Relaxed crystal structures

CrSi2N4 (P63/mmc), relaxed in r2SCAN:
{"group": "P6_3/mmc", "cell": {"a": 2.839, "c": 19.906}, "sites": [["Cr", "2b", 0, 0, 0.25], ["Si", "4f", "1/3", "2/3", 0.1053], ["N", "4f", "1/3", "2/3", 0.1927], ["N", "4f", "1/3", "2/3", 0.5793]]}

Na4Si5N8 (C2), relaxed in r2SCAN:
{"group": "C2", "cell": {"a": 14.77, "b": 4.884, "c": 5.549, "beta": 112.27}, "sites": [["Si", "2a", 0, 0, 0], ["Si", "4c", 0.1933, 0.7824, 0.34], ["Si", "4c", 0.1987, 0.2615, 0.0522], ["N", "4c", 0.2473, 0.1087, 0.3652], ["N", "4c", 0.2289, 0.6133, 0.1063], ["N", "4c", 0.0724, 0.8065, 0.2713], ["N", "4c", 0.0788, 0.1945, 0.8963], ["Na", "4c", 0.0873, 0.7385, 0.7242], ["Na", "4c", 0.0867, 0.2911, 0.4309]]}

Na4Si5N8 (C2), relaxed in HSE06:
{"group": "C2", "cell": {"a": 14.763, "b": 4.881, "c": 5.547, "beta": 112.28}, "sites": [["Si", "2a", 0, 0, 0], ["Si", "4c", 0.1933, 0.7829, 0.3396], ["Si", "4c", 0.1987, 0.2612, 0.0525], ["N", "4c", 0.2474, 0.109, 0.3655], ["N", "4c", 0.2288, 0.6134, 0.1061], ["N", "4c", 0.0725, 0.8069, 0.2711], ["N", "4c", 0.079, 0.1939, 0.8969], ["Na", "4c", 0.0871, 0.7395, 0.7237], ["Na", "4c", 0.0863, 0.2912, 0.4306]]}

Na4Si5N8 (P21212), relaxed in r2SCAN:
{"group": "P2_12_12", "cell": {"a": 13.665, "b": 4.886, "c": 5.544}, "sites": [["Si", "2a", 0, 0, 0.2589], ["Si", "4c", 0.1929, 0.7736, 0.3978], ["Si", "4c", 0.199, 0.2527, 0.1043], ["N", "4c", 0.2473, 0.0995, 0.3681], ["N", "4c", 0.2287, 0.6049, 0.1276], ["N", "4c", 0.0723, 0.7987, 0.4515], ["N", "4c", 0.0788, 0.1865, 0.0687], ["Na", "4c", 0.0832, 0.7272, 0.8947], ["Na", "4c", 0.0909, 0.281, 0.6025]]}

Na4Si5N8 (Pba2), relaxed in r2SCAN:
{"group": "Pba2", "cell": {"a": 13.657, "b": 5.561, "c": 4.867}, "sites": [["Si", "2a", 0, 0, 0], ["Si", "4c", 0.1974, 0.1286, 0.7873], ["Si", "4c", 0.1934, 0.8362, 0.2701], ["N", "4c", 0.2428, 0.0955, 0.1229], ["N", "4c", 0.2314, 0.8532, 0.6191], ["N", "4c", 0.0764, 0.1891, 0.8007], ["N", "4c", 0.0736, 0.8087, 0.1995], ["Na", "4c", 0.0856, 0.6282, 0.7492], ["Na", "4c", 0.0891, 0.3384, 0.2923]]}
